Relaxed crystal structures

Zn2SnF6 (P-31m), relaxed in r2SCAN:
{"group": "P-31m", "cell": {"a": 5.332, "c": 5.109}, "sites": [["Zn", "2c", "1/3", "2/3", 0], ["Sn", "1b", 0, 0, 0.5], ["F", "6k", 0.3628, 0, 0.2165]]}

ZnSnF4 (P213), relaxed in r2SCAN:
{"group": "P2_13", "cell": {"a": 7.192}, "sites": [["Sn", "4a", 0.8562, 0.8562, 0.8562], ["Zn", "4a", 0.1628, 0.1628, 0.1628], ["F", "4a", 0.315, 0.315, 0.315], ["F", "12b", 0.8789, 0.7868, 0.5679]]}

ZnSnF4 (C2/c), relaxed in r2SCAN:
{"group": "I2/a", "cell": {"a": 5.099, "b": 11.169, "c": 6.007, "beta": 99.34}, "sites": [["Sn", "4e", 0.25, 0.6459, 0], ["Zn", "4e", 0.25, 0.0795, 0], ["F", "8f", 0.5048, 0.2108, 0.1425], ["F", "8f", 0.5067, 0.4591, 0.2944]]}

CsZnSnF5 (P-1), relaxed in r2SCAN:
{"group": "P-1", "cell": {"a": 8.504, "b": 5.883, "c": 7.779, "alpha": 88.05, "beta": 121.43, "gamma": 68.35}, "sites": [["Cs", "2i", 0.3125, 0.8023, 0.0214], ["Sn", "2i", 0.118, 0.4984, 0.3437], ["Zn", "2i", 0.3632, 0.911, 0.5766], ["F", "2i", 0.1765, 1.2637, 0.5999], ["F", "2i", 0.5573, 0.7474, 0.4886], ["F", "2i", 0.5739, -0.2202, 0.8661], ["F", "2i", 0.247, 0.6775, 0.5869], ["F", "2i", 0.1438, 0.1072, 0.2822]]}

CdZnSnF6 (P-421m), relaxed in r2SCAN:
{"group": "P-42_1m", "cell": {"a": 5.406, "c": 8.847}, "sites": [["Cd", "2a", 0, 0, 0], ["Zn", "2c", 0, 0.5, 0.253], ["Sn", "2c", 0, 0.5, 0.6353], ["F", "4e", 0.1756, 0.6756, 0.4284], ["F", "4e", 0.2333, 0.7333, 0.1261], ["F", "4e", 0.2553, 0.7553, 0.8161]]}

ZnSnF6 (Pn-3), relaxed in r2SCAN:
{"group": "Pn-3", "origin": 2, "cell": {"a": 7.69}, "sites": [["Zn", "4b", 0, 0, 0], ["Sn", "4c", 0.5, 0.5, 0.5], ["F", "24h", 0.2529, 0.0525, -0.0441]]}

ZnSnF6 (Pn-3), relaxed in HSE06:
{"group": "Pn-3", "origin": 2, "cell": {"a": 7.827}, "sites": [["Zn", "4b", 0, 0, 0], ["Sn", "4c", 0.5, 0.5, 0.5], ["F", "24h", 0.2542, 0.0395, -0.0348]]}

ZnSnF6 (R-3), relaxed in HSE06:
{"group": "R-3", "cell": {"a": 5.394, "c": 13.85}, "sites": [["Sn", "3a", 0, 0, 0], ["Zn", "3b", 0, 0, 0.5], ["F", "18f", 0.3276, 0.0717, -0.0819]]}
